Relaxed crystal structures

Mg30ZnMnO32 (P4/mmm), relaxed in r2SCAN+U:
{"group": "P4/mmm", "cell": {"a": 8.431, "c": 8.433}, "sites": [["Mg", "1a", 0, 0, 0], ["Mg", "1c", 0.5, 0.5, 0], ["Mg", "2e", 0, 0.5, 0.5], ["Mg", "2f", 0, 0.5, 0], ["Mg", "4j", 0.2499, 0.2499, 0], ["Mg", "4k", 0.2489, 0.2489, 0.5], ["Mg", "8s", 0.2498, 0, 0.25], ["Mg", "8t", 0.2489, 0.5, 0.2491], ["Zn", "1b", 0, 0, 0.5], ["Mn", "1d", 0.5, 0.5, 0.5], ["O", "2g", 0, 0, 0.2468], ["O", "2h", 0.5, 0.5, 0.2434], ["O", "4i", 0, 0.5, 0.249], ["O", "4l", 0.2499, 0, 0], ["O", "4m", 0.2519, 0, 0.5], ["O", "4n", 0.2492, 0.5, 0], ["O", "4o", 0.2436, 0.5, 0.5], ["O", "8r", 0.25, 0.25, 0.2504]]}

CuMg30MnO32 (P4/mmm), relaxed in r2SCAN+U:
{"group": "P4/mmm", "cell": {"a": 8.444, "c": 8.39}, "sites": [["Cu", "1a", 0, 0, 0], ["Mg", "1c", 0.5, 0.5, 0], ["Mg", "1d", 0.5, 0.5, 0.5], ["Mg", "2e", 0, 0.5, 0.5], ["Mg", "2f", 0, 0.5, 0], ["Mg", "4j", 0.2493, 0.2493, 0], ["Mg", "4k", 0.2509, 0.2509, 0.5], ["Mg", "8s", 0.2516, 0, 0.2473], ["Mg", "8t", 0.2501, 0.5, 0.2495], ["Mn", "1b", 0, 0, 0.5], ["O", "2g", 0, 0, 0.2436], ["O", "2h", 0.5, 0.5, 0.2503], ["O", "4i", 0, 0.5, 0.2507], ["O", "4l", 0.2578, 0, 0], ["O", "4m", 0.2539, 0, 0.5], ["O", "4n", 0.2509, 0.5, 0], ["O", "4o", 0.2505, 0.5, 0.5], ["O", "8r", 0.2494, 0.2494, 0.2502]]}

CaMn6SiO12 (I41/acd), relaxed in r2SCAN+U:
{"group": "I4_1/acd", "origin": 2, "cell": {"a": 9.495, "c": 18.912}, "sites": [["Ca", "8b", 0, 0.25, 0.125], ["Mn", "16c", 0, 0, 0], ["Mn", "16e", 0.0282, 0, 0.25], ["Mn", "16f", 0.2372, 0.4872, 0.125], ["Si", "8a", 0, 0.25, 0.375], ["O", "32g", 0.0818, 0.1376, 0.9247], ["O", "32g", 0.1161, 0.0958, 0.698], ["O", "32g", 0.1417, 0.0798, 0.0566]]}

Mn7SiO12 (I41/acd), relaxed in r2SCAN:
{"group": "I4_1/acd", "origin": 2, "cell": {"a": 9.448, "c": 18.682}, "sites": [["Mn", "8b", 0, 0.25, 0.125], ["Mn", "16c", 0, 0, 0], ["Mn", "16e", 0.0363, 0, 0.25], ["Mn", "16f", 0.2313, 0.4813, 0.125], ["Si", "8a", 0, 0.25, 0.375], ["O", "32g", 0.0773, 0.1335, 0.9252], ["O", "32g", 0.1015, 0.1024, 0.6945], ["O", "32g", 0.1452, 0.0712, 0.0568]]}

Ca4MnFe3O10 (P21/c), relaxed in r2SCAN+U:
{"group": "P2_1/c", "cell": {"a": 5.524, "b": 5.382, "c": 15.967, "beta": 110.1}, "sites": [["Ca", "4e", 0.0879, 0.0291, 0.6098], ["Ca", "4e", 0.3716, 0.0255, 0.8905], ["Mn", "2a", 0, 0, 0], ["Fe", "2d", 0.5, 0, 0.5], ["Fe", "4e", 0.3134, 0.553, 0.7523], ["O", "4e", 0.0636, 0.0371, 0.1473], ["O", "4e", 0.2371, 0.7312, 0.0171], ["O", "4e", 0.2843, 0.2221, 0.0167], ["O", "4e", 0.297, 0.0251, 0.3639], ["O", "4e", 0.3734, 0.5966, 0.2496]]}

Ca4MnFe3O10 (P21/c), relaxed in r2SCAN+U:
{"group": "P2_1/c", "cell": {"a": 15.018, "b": 5.522, "c": 5.373, "beta": 89.85}, "sites": [["Ca", "4e", 0.1116, 0.022, 0.474], ["Ca", "4e", 0.3924, 0.0199, 0.4744], ["Mn", "2a", 0, 0, 0], ["Fe", "2b", 0.5, 0, 0], ["Fe", "4e", 0.2522, 0.9384, 0.9472], ["O", "4e", 0.9842, 0.2266, 0.2689], ["O", "4e", 0.517, 0.2267, 0.2734], ["O", "4e", 0.1441, 0.0747, 0.0332], ["O", "4e", 0.361, 0.0733, 0.0283], ["O", "4e", 0.251, 0.8777, 0.5955]]}
